Relaxed surfaces of Zr3Sb4Ba8O24 (P-3m1)

Miller indices refer to the conventional cell with roughly a = 5.8 Å, c = 18.9 Å. A slab's termination, or an adsorbate's site, needn't be the most stable one. Unless it was free, the lattice is the bulk crystal's, which may come from another functional.

A (0001) slab (8 Ba, 24 O, 4 Sb and 3 Zr atoms), relaxed in r2SCAN:
39
Lattice="5.8529 0 0 -2.9264 5.0687 0 0 0 33.5426" pbc="T T F"
Ba 0 3.379 8.16
O 1.443 0.833 8.533
O 4.41 0.833 8.533
O 2.926 3.403 8.533
Sb 0 0 9.434
Ba 2.926 1.69 10.422
O 0 1.648 10.866
O -1.499 4.245 10.866
O 1.499 4.245 10.866
Zr 0 3.379 11.877
Ba 0 0 13.051
O 2.926 0.021 13.319
O 1.482 2.524 13.319
O 4.371 2.524 13.319
Sb 2.926 1.69 14.362
Ba 0 3.379 15.525
O 1.508 0.871 15.587
O 4.344 0.871 15.587
O 2.926 3.327 15.587
Zr 0 0 16.771
O 0 1.742 17.956
Ba 2.926 1.69 18.017
O -1.418 4.198 17.956
O 1.418 4.198 17.956
Sb 0 3.379 19.181
O -1.445 2.545 20.224
O 1.445 2.545 20.224
O 0 5.047 20.224
Ba 0 0 20.491
Zr 2.926 1.69 21.665
O 1.427 0.824 22.677
O 4.426 0.824 22.677
O 2.926 3.421 22.677
Ba 0 3.379 23.121
Sb 0 0 24.109
O 0 1.666 25.009
O -1.484 4.236 25.009
O 1.484 4.236 25.009
Ba 2.926 1.69 25.383
